Relaxed surfaces of ReCuAgCl6 (P21)

Miller indices refer to the conventional cell with roughly a = 6.3 Å, b = 6.0 Å, c = 11.0 Å, beta = 90.2°. A slab's termination, or an adsorbate's site, needn't be the most stable one. Unless it was free, the lattice is the bulk crystal's, which may come from another functional.

A (001) slab with H2O added as an adsorbate (Ag4Cl24Cu4H2ORe4), relaxed in r2SCAN+rVV10 with the first 18 atoms held:
39
Lattice="8.6008 0 0 -0.238 8.5975 0 0 0 23.5571" pbc="T T F"
Cl 3.361 2.778 5.999
Cl 7.229 3.729 6.026
Cl 7.543 7.077 5.999
Cl 2.809 8.028 6.026
Cu 5.457 2.613 6.683
Cu 1.037 6.912 6.683
Cl 0.831 1.393 7.505
Cl 5.012 5.692 7.505
Re 3.149 1.117 7.69
Re 7.331 5.416 7.69
Cl 5.524 0.695 7.828
Cl 1.105 4.994 7.828
Cl 3.347 2.759 9.382
Cl 7.004 3.828 9.437
Cl 7.528 7.058 9.382
Cl 2.584 8.127 9.437
Ag 7.726 1.247 9.454
Ag 3.307 5.545 9.454
Cl 5.952 0.593 11.626
Ag 3.374 1.322 11.623
Cl 1.521 4.906 11.623
Ag 7.546 5.659 11.62
Cl 0.58 1.209 11.676
Cl 4.728 5.54 11.71
Cl 7.034 3.362 13.085
Cl 2.591 7.655 13.221
Re 7.545 1.028 13.355
Re 3.056 5.285 13.375
Cl 3.452 2.997 13.592
Cl 7.612 7.309 13.61
Cu 4.513 7.724 14.345
Cu -0.025 3.454 14.742
Cl 5.844 0.91 15.035
Cl 0.598 1.317 15.028
Cl 1.382 5.155 15.028
Cl 4.692 5.632 15.111
H 6.414 4.245 16.03
O 7.174 3.75 16.37
H 6.813 2.889 16.611

A (001) slab with H2O added as an adsorbate (Ag4Cl24Cu4H2ORe4), relaxed in HSE06+D4 with the first 18 atoms held:
39
Lattice="8.6008 0 0 -0.238 8.5975 0 0 0 23.5571" pbc="T T F"
Cl 3.361 2.778 5.999
Cl 7.229 3.729 6.026
Cl 7.543 7.077 5.999
Cl 2.809 8.028 6.026
Cu 5.457 2.613 6.683
Cu 1.037 6.912 6.683
Cl 0.831 1.393 7.505
Cl 5.012 5.692 7.505
Re 3.149 1.117 7.69
Re 7.331 5.416 7.69
Cl 5.524 0.695 7.828
Cl 1.105 4.994 7.828
Cl 3.347 2.759 9.382
Cl 7.004 3.828 9.437
Cl 7.528 7.058 9.382
Cl 2.584 8.127 9.437
Ag 7.726 1.247 9.454
Ag 3.307 5.545 9.454
Ag 3.377 1.385 11.645
Ag 7.533 5.683 11.642
Cl 5.935 0.571 11.675
Cl 0.552 1.153 11.683
Cl 1.498 4.861 11.677
Cl 4.693 5.464 11.725
Cl 7.066 3.326 13.13
Cl 2.595 7.615 13.211
Re 7.537 1.01 13.371
Re 3.037 5.265 13.398
Cl 3.418 2.993 13.67
Cl 7.598 7.306 13.653
Cu 4.483 7.806 14.417
Cu -0.039 3.545 14.915
Cl 0.578 1.335 15.015
Cl 5.879 0.955 15.089
Cl 1.413 5.228 15.091
Cl 4.678 5.643 15.096
H 6.364 4.335 16.129
O 7.083 3.788 16.468
H 6.678 2.933 16.643
